Relaxed structures: Pmc21 AlInN2(100) [wurtzite (11-20)] on F-43m ZnSe(110)

3 cells of AlInN2(100) on 4 of ZnSe(110), with [010] along [001]; the film is strained by −0.9% and −2.0% in the plane and +1.3% along its normal. The learned potential PET-MAD placed the film on the substrate, for up to three pairs of terminations. DFT then relaxed up to 6 Å on each side of the interface, with the rest of the substrate held and the rest of the film rigid, and the same atoms of each slab alone.

The interface (36 Al, 36 In, 72 N, 40 Se and 40 Zn atoms), relaxed in r2SCAN+rVV10:
224
Lattice="0 5.6447 0 -15.9657 0 0 0 0 51.2" pbc="T T F"
Se -11.977 4.357 6.531
Se -7.986 4.357 6.531
Se -3.995 4.357 6.531
Se -0.003 4.357 6.531
Zn -13.975 3.236 7.164
Zn -9.983 3.236 7.164
Zn -5.992 3.236 7.164
Zn -2 3.236 7.164
Zn -11.973 5.633 8.6
Zn -7.982 5.633 8.6
Zn -3.991 5.633 8.6
Zn 0.001 5.633 8.6
Se -13.971 1.408 8.701
Se -9.979 1.408 8.701
Se -5.988 1.408 8.701
Se -1.996 1.408 8.701
Zn -13.969 2.833 10.7
Zn -9.977 2.833 10.7
Zn -5.986 2.833 10.7
Zn -1.994 2.833 10.7
Se -11.974 4.252 10.656
Se -7.982 4.252 10.656
Se -3.991 4.252 10.656
Se 0 4.252 10.656
Zn -11.974 0 12.669
Zn -7.983 0 12.669
Zn -3.991 0 12.669
Zn 0 0 12.669
Se -13.97 1.411 12.669
Se -9.979 1.411 12.669
Se -5.987 1.411 12.669
Se -1.996 1.411 12.669
Zn -13.97 2.822 14.665
Zn -9.979 2.822 14.665
Zn -5.987 2.822 14.665
Zn -1.996 2.822 14.665
Se -11.974 4.234 14.665
Se -7.983 4.234 14.665
Se -3.991 4.234 14.665
Se 0 4.234 14.665
Zn -11.974 0 16.661
Zn -7.983 0 16.661
Zn -3.991 0 16.661
Zn 0 0 16.661
Se -13.97 1.411 16.661
Se -9.979 1.411 16.661
Se -5.987 1.411 16.661
Se -1.996 1.411 16.661
Zn -13.97 2.822 18.657
Zn -9.979 2.822 18.657
Zn -5.987 2.822 18.657
Zn -1.996 2.822 18.657
Se -11.974 4.234 18.657
Se -7.983 4.234 18.657
Se -3.991 4.234 18.657
Se 0 4.234 18.657
Zn -7.997 0.083 20.549
Zn -12.017 0.021 20.644
Zn -3.933 0.027 20.62
Se -5.98 1.422 20.619
Se -9.996 1.452 20.644
Se -14 1.391 20.674
Se -1.954 1.389 20.682
Zn 0 5.525 20.753
Zn -6.025 3.016 22.441
Zn -10.002 3.036 22.484
Se -3.957 4.183 22.55
Se -7.999 4.468 22.627
Se 0.001 3.956 22.689
Se -11.997 4.305 22.667
Zn -13.864 2.687 22.778
Zn -2.055 2.594 22.857
Zn -8.01 0.742 24.1
Se -5.921 1.762 24.517
Zn -4.456 5.52 24.46
Se -10.017 1.905 24.618
Zn -15.938 5.451 24.586
Se -2.113 0.945 24.684
Se -13.816 1.103 24.67
Zn -11.485 5.604 24.701
N -4.886 4.894 26.314
N -10.398 4.992 26.318
N -12.89 3.554 26.429
N -7.659 3.563 26.444
N -15.624 4.85 26.448
Al -5.88 3.351 26.535
N -2.309 3.469 26.474
Al -11.138 3.326 26.598
Al -13.821 5.068 26.618
Al -8.627 5.001 26.73
Al -3.086 5.047 26.674
Al -0.584 3.347 26.76
In -5.812 0.343 27.955
In -13.767 2.422 27.974
In -8.45 2.398 28.029
In -3.188 2.385 28.026
In -11.188 0.38 28.061
In -0.495 0.362 28.061
N -5.356 2.434 28.103
N -13.331 0.344 28.18
N -7.993 0.337 28.156
N -2.655 0.336 28.212
N -15.926 2.401 28.195
N -10.615 2.442 28.155
N -10.373 4.981 29.735
N -5.074 4.984 29.712
Al -11.173 3.287 29.783
Al -5.852 3.281 29.766
Al -0.533 3.276 29.804
N -13.038 3.411 29.753
N -7.718 3.417 29.763
N -2.404 3.407 29.759
N -15.703 4.962 29.757
Al -13.833 5.1 29.791
Al -8.502 5.108 29.798
Al -3.195 5.098 29.799
N -13.329 0.28 31.43
N -8.007 0.28 31.43
N -2.685 0.28 31.43
In -11.161 0.37 31.431
In -5.839 0.37 31.431
In -0.517 0.37 31.431
In -13.822 2.369 31.43
In -8.5 2.369 31.43
In -3.178 2.369 31.43
N -10.667 2.458 31.43
N -5.345 2.458 31.43
N -0.023 2.458 31.43
Al -11.175 3.278 33.095
Al -5.853 3.278 33.095
Al -0.531 3.278 33.095
N -13.046 3.417 33.096
N -7.724 3.417 33.096
N -2.402 3.417 33.096
N -15.708 4.965 33.096
N -10.387 4.965 33.096
N -5.065 4.965 33.096
Al -13.838 5.105 33.095
Al -8.516 5.105 33.095
Al -3.194 5.105 33.095
N -13.329 0.28 34.761
N -8.007 0.28 34.761
N -2.685 0.28 34.761
In -11.161 0.37 34.761
In -5.839 0.37 34.761
In -0.517 0.37 34.761
In -13.822 2.369 34.761
In -8.5 2.369 34.761
In -3.178 2.369 34.761
N -10.667 2.458 34.76
N -5.345 2.458 34.76
N -0.023 2.458 34.76
Al -11.175 3.278 36.426
Al -5.853 3.278 36.426
Al -0.531 3.278 36.426
N -13.046 3.417 36.426
N -7.724 3.417 36.426
N -2.402 3.417 36.426
N -15.708 4.965 36.426
N -10.387 4.965 36.426
N -5.065 4.965 36.426
Al -13.838 5.105 36.426
Al -8.516 5.105 36.426
Al -3.194 5.105 36.426
N -13.329 0.28 38.092
N -8.007 0.28 38.092
N -2.685 0.28 38.092
In -11.161 0.37 38.092
In -5.839 0.37 38.092
In -0.517 0.37 38.092
In -13.822 2.369 38.092
In -8.5 2.369 38.092
In -3.178 2.369 38.092
N -10.667 2.458 38.091
N -5.345 2.458 38.091
N -0.023 2.458 38.091
Al -11.175 3.278 39.757
Al -5.853 3.278 39.757
Al -0.531 3.278 39.757
N -13.046 3.417 39.757
N -7.724 3.417 39.757
N -2.402 3.417 39.757
N -15.708 4.965 39.757
N -10.387 4.965 39.757
N -5.065 4.965 39.757
Al -13.838 5.105 39.757
Al -8.516 5.105 39.757
Al -3.194 5.105 39.757
N -13.332 0.282 41.409
N -8.01 0.282 41.409
N -2.688 0.282 41.409
In -11.163 0.37 41.416
In -5.841 0.37 41.416
In -0.519 0.37 41.416
In -13.824 2.366 41.413
In -8.502 2.366 41.413
In -3.18 2.366 41.413
N -10.67 2.455 41.407
N -5.348 2.455 41.407
N -0.026 2.455 41.407
Al -11.157 3.269 43.087
Al -5.835 3.269 43.087
Al -0.513 3.269 43.087
N -13.028 3.418 43.103
N -7.706 3.418 43.103
N -2.384 3.418 43.103
N -15.688 4.96 43.103
N -10.367 4.96 43.103
N -5.045 4.96 43.103
Al -13.818 5.11 43.088
Al -8.496 5.11 43.088
Al -3.174 5.11 43.088
N -13.297 0.293 44.686
N -7.975 0.293 44.686
N -2.653 0.293 44.686
In -11.239 0.445 44.659
In -5.917 0.445 44.659
In -0.596 0.445 44.659
In -13.899 2.285 44.655
In -8.578 2.285 44.655
In -3.256 2.285 44.655
N -15.956 2.439 44.683
N -10.634 2.439 44.683
N -5.312 2.439 44.683

The strained slab of Pmc21 AlInN2(100) [wurtzite (11-20)] alone (36 Al, 36 In and 72 N atoms), relaxed in r2SCAN+rVV10:
144
Lattice="0 5.6447 0 -15.9657 0 0 0 0 32" pbc="T T F"
N -12.979 3.389 6.839
N -7.657 3.389 6.839
N -2.335 3.389 6.839
N -15.64 4.993 6.84
N -10.318 4.993 6.84
N -4.996 4.993 6.84
Al -11.232 3.488 7.158
Al -5.91 3.488 7.158
Al -0.588 3.488 7.158
Al -13.893 4.893 7.159
Al -8.571 4.893 7.159
Al -3.249 4.893 7.159
In -11.129 0.403 8.484
In -5.807 0.403 8.484
In -0.485 0.403 8.484
In -13.79 2.333 8.484
In -8.468 2.333 8.484
In -3.146 2.333 8.484
N -13.291 0.272 8.604
N -7.97 0.272 8.604
N -2.648 0.272 8.604
N -15.952 2.465 8.603
N -10.63 2.465 8.603
N -5.309 2.465 8.603
N -13.038 3.392 10.209
N -7.716 3.392 10.209
N -2.394 3.392 10.209
N -15.699 4.989 10.209
N -10.377 4.989 10.209
N -5.055 4.989 10.209
Al -11.164 3.294 10.252
Al -5.842 3.294 10.252
Al -0.52 3.294 10.252
Al -13.825 5.087 10.253
Al -8.504 5.087 10.253
Al -3.182 5.087 10.253
N -13.323 0.279 11.891
N -8.002 0.279 11.891
N -2.68 0.279 11.891
In -11.156 0.369 11.892
In -5.834 0.369 11.892
In -0.512 0.369 11.892
In -13.817 2.367 11.891
In -8.495 2.367 11.891
In -3.173 2.367 11.891
N -10.662 2.457 11.891
N -5.34 2.457 11.891
N -0.018 2.457 11.891
Al -11.17 3.277 13.556
Al -5.848 3.277 13.556
Al -0.526 3.277 13.556
N -13.041 3.416 13.557
N -7.719 3.416 13.557
N -2.397 3.416 13.557
N -15.703 4.964 13.557
N -10.382 4.964 13.557
N -5.06 4.964 13.557
Al -13.833 5.104 13.556
Al -8.511 5.104 13.556
Al -3.189 5.104 13.556
N -13.323 0.279 15.222
N -8.002 0.279 15.222
N -2.68 0.279 15.222
In -11.156 0.369 15.223
In -5.834 0.369 15.223
In -0.512 0.369 15.223
In -13.817 2.367 15.222
In -8.495 2.367 15.222
In -3.173 2.367 15.222
N -10.662 2.457 15.221
N -5.34 2.457 15.221
N -0.018 2.457 15.221
Al -11.17 3.277 16.887
Al -5.848 3.277 16.887
Al -0.526 3.277 16.887
N -13.041 3.416 16.887
N -7.719 3.416 16.887
N -2.397 3.416 16.887
N -15.703 4.964 16.887
N -10.382 4.964 16.887
N -5.06 4.964 16.887
Al -13.833 5.104 16.887
Al -8.511 5.104 16.887
Al -3.189 5.104 16.887
N -13.323 0.279 18.553
N -8.002 0.279 18.553
N -2.68 0.279 18.553
In -11.156 0.369 18.553
In -5.834 0.369 18.553
In -0.512 0.369 18.553
In -13.817 2.367 18.553
In -8.495 2.367 18.553
In -3.173 2.367 18.553
N -10.662 2.457 18.552
N -5.34 2.457 18.552
N -0.018 2.457 18.552
Al -11.17 3.277 20.218
Al -5.848 3.277 20.218
Al -0.526 3.277 20.218
N -13.041 3.416 20.218
N -7.719 3.416 20.218
N -2.397 3.416 20.218
N -15.703 4.964 20.218
N -10.382 4.964 20.218
N -5.06 4.964 20.218
Al -13.833 5.104 20.218
Al -8.511 5.104 20.218
Al -3.189 5.104 20.218
N -13.327 0.281 21.87
N -8.005 0.281 21.87
N -2.683 0.281 21.87
In -11.158 0.369 21.877
In -5.836 0.369 21.877
In -0.514 0.369 21.877
In -13.819 2.365 21.874
In -8.497 2.365 21.874
In -3.175 2.365 21.874
N -10.665 2.454 21.868
N -5.343 2.454 21.868
N -0.021 2.454 21.868
Al -11.152 3.268 23.548
Al -5.83 3.268 23.548
Al -0.508 3.268 23.548
Al -13.813 5.109 23.549
Al -8.491 5.109 23.549
Al -3.169 5.109 23.549
N -13.023 3.417 23.564
N -7.701 3.417 23.564
N -2.379 3.417 23.564
N -15.683 4.959 23.564
N -10.361 4.959 23.564
N -5.04 4.959 23.564
N -13.292 0.292 25.147
N -7.97 0.292 25.147
N -2.648 0.292 25.147
In -11.234 0.444 25.12
In -5.912 0.444 25.12
In -0.59 0.444 25.12
In -13.894 2.284 25.116
In -8.572 2.284 25.116
In -3.251 2.284 25.116
N -15.951 2.437 25.144
N -10.629 2.437 25.144
N -5.307 2.437 25.144

The interface (36 Al, 36 In, 72 N, 40 Se and 40 Zn atoms), relaxed in r2SCAN+rVV10:
224
Lattice="0 5.6447 0 -15.9657 0 0 0 0 51.84" pbc="T T F"
Se -11.977 4.357 6.684
Se -7.986 4.357 6.684
Se -3.995 4.357 6.684
Se -0.003 4.357 6.684
Zn -13.975 3.236 7.316
Zn -9.983 3.236 7.316
Zn -5.992 3.236 7.316
Zn -2 3.236 7.316
Zn -11.973 5.633 8.753
Zn -7.982 5.633 8.753
Zn -3.991 5.633 8.753
Zn 0.001 5.633 8.753
Se -13.971 1.408 8.854
Se -9.979 1.408 8.854
Se -5.988 1.408 8.854
Se -1.996 1.408 8.854
Se -11.974 4.252 10.809
Se -7.982 4.252 10.809
Se -3.991 4.252 10.809
Se 0 4.252 10.809
Zn -13.969 2.833 10.852
Zn -9.977 2.833 10.852
Zn -5.986 2.833 10.852
Zn -1.994 2.833 10.852
Zn -11.974 0 12.822
Zn -7.983 0 12.822
Zn -3.991 0 12.822
Zn 0 0 12.822
Se -13.97 1.411 12.822
Se -9.979 1.411 12.822
Se -5.987 1.411 12.822
Se -1.996 1.411 12.822
Zn -13.97 2.822 14.818
Zn -9.979 2.822 14.818
Zn -5.987 2.822 14.818
Zn -1.996 2.822 14.818
Se -11.974 4.234 14.818
Se -7.983 4.234 14.818
Se -3.991 4.234 14.818
Se 0 4.234 14.818
Zn -11.974 0 16.813
Zn -7.983 0 16.813
Zn -3.991 0 16.813
Zn 0 0 16.813
Se -13.97 1.411 16.813
Se -9.979 1.411 16.813
Se -5.987 1.411 16.813
Se -1.996 1.411 16.813
Zn -13.97 2.822 18.809
Zn -9.979 2.822 18.809
Zn -5.987 2.822 18.809
Zn -1.996 2.822 18.809
Se -11.974 4.234 18.809
Se -7.983 4.234 18.809
Se -3.991 4.234 18.809
Se 0 4.234 18.809
Zn -7.998 0.052 20.73
Se -5.97 1.35 20.71
Zn -12.038 0.006 20.84
Se -14.003 1.398 20.826
Se -10.02 1.416 20.757
Se -1.968 1.374 20.792
Zn -0.017 5.534 20.924
Zn -3.919 5.598 20.851
Zn -5.988 2.906 22.529
Zn -10.121 3.058 22.515
Se -8.012 4.317 22.747
Se -3.982 4.128 22.802
Zn -2.008 2.61 22.922
Zn -13.985 2.685 22.914
Se -0.017 4.057 22.905
Se -12.07 4.369 22.984
Zn -7.977 0.583 24.233
Se -5.877 1.528 24.516
Se -10.007 1.723 24.522
Se -2.141 0.868 24.634
Se -14.137 1.397 24.936
Zn -4.369 5.373 24.9
Zn -15.956 5.442 24.997
Zn -11.034 5.281 25.055
In -15.908 2.675 26.725
In -5.397 2.849 26.815
In -13.413 4.908 26.846
N -10.193 4.898 26.772
N -4.688 4.855 26.79
In -10.643 2.789 26.876
N -15.528 4.801 26.856
In -2.505 4.812 26.895
In -8.049 4.86 26.871
N -7.48 2.919 27.061
N -1.991 2.853 27.051
N -12.671 3.002 27.138
Al -5.275 0.078 28.419
N -7.152 0.285 28.433
N -4.508 1.775 28.41
Al -10.68 0.077 28.489
Al -0.002 0.052 28.511
N -12.516 0.303 28.464
N -1.847 0.286 28.531
N -15.135 1.723 28.469
N -9.827 1.727 28.489
Al -7.973 1.968 28.543
Al -2.631 1.97 28.512
Al -13.29 1.997 28.552
In -5.309 2.789 30.126
In -0.021 2.78 30.12
In -13.306 4.831 30.127
In -7.953 4.823 30.121
In -2.667 4.819 30.147
N -10.14 4.886 30.127
N -4.846 4.901 30.118
N -7.479 2.737 30.214
N -2.187 2.74 30.214
N -12.81 2.754 30.233
In -10.659 2.798 30.154
N -15.471 4.87 30.16
Al -10.66 0.062 31.817
Al -5.338 0.062 31.817
Al -0.016 0.062 31.817
N -12.53 0.202 31.818
N -7.208 0.202 31.818
N -1.887 0.202 31.818
N -15.193 1.75 31.818
N -9.871 1.75 31.818
N -4.549 1.75 31.818
Al -13.322 1.889 31.817
Al -8 1.889 31.817
Al -2.678 1.889 31.817
N -12.813 2.71 33.483
N -7.491 2.71 33.483
N -2.169 2.71 33.483
In -10.645 2.799 33.484
In -5.323 2.799 33.484
In -0.001 2.799 33.484
In -13.306 4.798 33.483
In -7.984 4.798 33.483
In -2.662 4.798 33.483
N -15.473 4.888 33.482
N -10.151 4.888 33.482
N -4.829 4.888 33.482
Al -10.66 0.062 35.148
Al -5.338 0.062 35.148
Al -0.016 0.062 35.148
N -12.53 0.202 35.149
N -7.208 0.202 35.149
N -1.887 0.202 35.149
N -15.193 1.75 35.148
N -9.871 1.75 35.148
N -4.549 1.75 35.148
Al -13.322 1.889 35.148
Al -8 1.889 35.148
Al -2.678 1.889 35.148
N -12.813 2.71 36.814
N -7.491 2.71 36.814
N -2.169 2.71 36.814
In -10.645 2.799 36.814
In -5.323 2.799 36.814
In -0.001 2.799 36.814
In -13.306 4.798 36.814
In -7.984 4.798 36.814
In -2.662 4.798 36.814
N -15.473 4.888 36.813
N -10.151 4.888 36.813
N -4.829 4.888 36.813
Al -10.66 0.062 38.479
Al -5.338 0.062 38.479
Al -0.016 0.062 38.479
N -12.53 0.202 38.479
N -7.208 0.202 38.479
N -1.887 0.202 38.479
N -15.193 1.75 38.479
N -9.871 1.75 38.479
N -4.549 1.75 38.479
Al -13.322 1.889 38.479
Al -8 1.889 38.479
Al -2.678 1.889 38.479
N -12.813 2.71 40.144
N -7.491 2.71 40.144
N -2.169 2.71 40.144
In -10.645 2.799 40.145
In -5.323 2.799 40.145
In -0.001 2.799 40.145
In -13.306 4.798 40.144
In -7.984 4.798 40.144
In -2.662 4.798 40.144
N -15.473 4.888 40.144
N -10.151 4.888 40.144
N -4.829 4.888 40.144
Al -10.653 0.077 41.778
Al -5.331 0.077 41.778
Al -0.009 0.077 41.778
N -12.528 0.176 41.825
N -7.206 0.176 41.825
N -1.885 0.176 41.825
N -15.19 1.776 41.824
N -9.868 1.776 41.824
N -4.546 1.776 41.824
Al -13.315 1.874 41.778
Al -7.993 1.874 41.778
Al -2.671 1.874 41.778
N -12.777 2.709 43.428
N -7.455 2.709 43.428
N -2.133 2.709 43.428
N -15.438 4.887 43.429
N -10.116 4.887 43.429
N -4.794 4.887 43.429
In -15.936 2.834 43.547
In -10.614 2.834 43.547
In -5.293 2.834 43.547
In -13.276 4.761 43.548
In -7.955 4.761 43.548
In -2.633 4.761 43.548
Al -10.716 0.273 44.862
Al -5.394 0.273 44.862
Al -0.072 0.273 44.862
Al -13.377 1.678 44.859
Al -8.055 1.678 44.859
Al -2.733 1.678 44.859
N -12.461 0.177 45.182
N -7.139 0.177 45.182
N -1.817 0.177 45.182
N -15.122 1.776 45.182
N -9.8 1.776 45.182
N -4.478 1.776 45.182

The strained slab of Pmc21 AlInN2(100) [wurtzite (11-20)] alone (36 Al, 36 In and 72 N atoms), relaxed in r2SCAN+rVV10:
144
Lattice="0 5.6447 0 -15.9657 0 0 0 0 32" pbc="T T F"
N -12.809 2.7 6.855
N -7.487 2.7 6.855
N -2.165 2.7 6.855
In -10.741 2.82 6.861
In -5.42 2.82 6.861
In -0.098 2.82 6.861
In -13.402 4.699 6.861
In -8.08 4.699 6.861
In -2.758 4.699 6.861
N -15.47 4.819 6.856
N -10.148 4.819 6.856
N -4.826 4.819 6.856
Al -10.669 0.011 8.448
Al -5.347 0.011 8.448
Al -0.025 0.011 8.448
N -12.535 0.175 8.429
N -7.213 0.175 8.429
N -1.891 0.175 8.429
N -15.196 1.701 8.429
N -9.874 1.701 8.429
N -4.553 1.7 8.429
Al -13.33 1.864 8.448
Al -8.008 1.864 8.448
Al -2.686 1.864 8.448
N -12.848 2.674 10.137
N -7.526 2.674 10.137
N -2.204 2.674 10.137
In -10.68 2.755 10.113
In -5.358 2.755 10.113
In -0.036 2.755 10.113
N -15.508 4.846 10.137
In -13.34 4.766 10.114
N -10.187 4.846 10.137
In -8.018 4.766 10.114
N -4.865 4.846 10.137
In -2.696 4.766 10.114
Al -10.689 0.025 11.783
Al -5.367 0.025 11.783
Al -0.045 0.025 11.783
N -12.559 0.165 11.783
N -7.238 0.165 11.783
N -1.916 0.165 11.783
N -15.222 1.713 11.783
N -9.9 1.713 11.783
N -4.578 1.713 11.783
Al -13.351 1.852 11.783
Al -8.029 1.852 11.783
Al -2.708 1.852 11.783
N -12.842 2.672 13.449
N -7.52 2.672 13.449
N -2.198 2.672 13.449
In -10.675 2.762 13.449
In -5.353 2.762 13.449
In -0.031 2.762 13.449
In -13.335 4.76 13.448
In -8.014 4.76 13.448
In -2.692 4.76 13.448
N -15.502 4.85 13.448
N -10.18 4.85 13.448
N -4.859 4.85 13.448
Al -10.689 0.025 15.114
Al -5.367 0.025 15.114
Al -0.045 0.025 15.114
N -12.559 0.165 15.114
N -7.238 0.165 15.114
N -1.916 0.165 15.114
N -15.222 1.713 15.114
N -9.9 1.713 15.114
N -4.578 1.713 15.114
Al -13.351 1.852 15.114
Al -8.029 1.852 15.114
Al -2.708 1.852 15.114
N -12.842 2.672 16.779
N -7.52 2.672 16.779
N -2.198 2.672 16.779
In -10.675 2.762 16.78
In -5.353 2.762 16.78
In -0.031 2.762 16.78
In -13.335 4.76 16.779
In -8.014 4.76 16.779
In -2.692 4.76 16.779
N -15.502 4.85 16.779
N -10.18 4.85 16.779
N -4.859 4.85 16.779
Al -10.689 0.025 18.444
Al -5.367 0.025 18.444
Al -0.045 0.025 18.444
N -12.559 0.165 18.445
N -7.238 0.165 18.445
N -1.916 0.165 18.445
N -15.222 1.713 18.445
N -9.9 1.713 18.445
N -4.578 1.713 18.445
Al -13.351 1.852 18.444
Al -8.029 1.852 18.444
Al -2.708 1.852 18.444
N -12.842 2.672 20.11
N -7.52 2.672 20.11
N -2.198 2.672 20.11
In -10.675 2.762 20.11
In -5.353 2.762 20.11
In -0.031 2.762 20.11
In -13.335 4.76 20.11
In -8.014 4.76 20.11
In -2.692 4.76 20.11
N -15.502 4.85 20.109
N -10.18 4.85 20.109
N -4.859 4.85 20.109
Al -10.682 0.04 21.744
Al -5.36 0.04 21.744
Al -0.038 0.04 21.744
Al -13.344 1.837 21.743
Al -8.022 1.837 21.743
Al -2.7 1.837 21.743
N -12.557 0.138 21.791
N -7.236 0.138 21.791
N -1.914 0.138 21.791
N -15.219 1.738 21.79
N -9.897 1.738 21.79
N -4.575 1.738 21.79
N -12.806 2.671 23.393
N -7.484 2.671 23.393
N -2.162 2.671 23.393
N -15.467 4.85 23.395
N -10.146 4.85 23.395
N -4.824 4.85 23.395
In -10.644 2.797 23.512
In -5.322 2.797 23.512
In 0 2.797 23.512
In -13.306 4.724 23.514
In -7.984 4.724 23.514
In -2.662 4.724 23.514
Al -10.745 0.236 24.827
Al -5.423 0.236 24.827
Al -0.101 0.236 24.827
Al -13.406 1.641 24.824
Al -8.085 1.641 24.824
Al -2.763 1.641 24.824
N -12.49 0.14 25.148
N -7.168 0.14 25.148
N -1.847 0.14 25.148
N -15.151 1.738 25.147
N -9.829 1.738 25.147
N -4.508 1.738 25.147
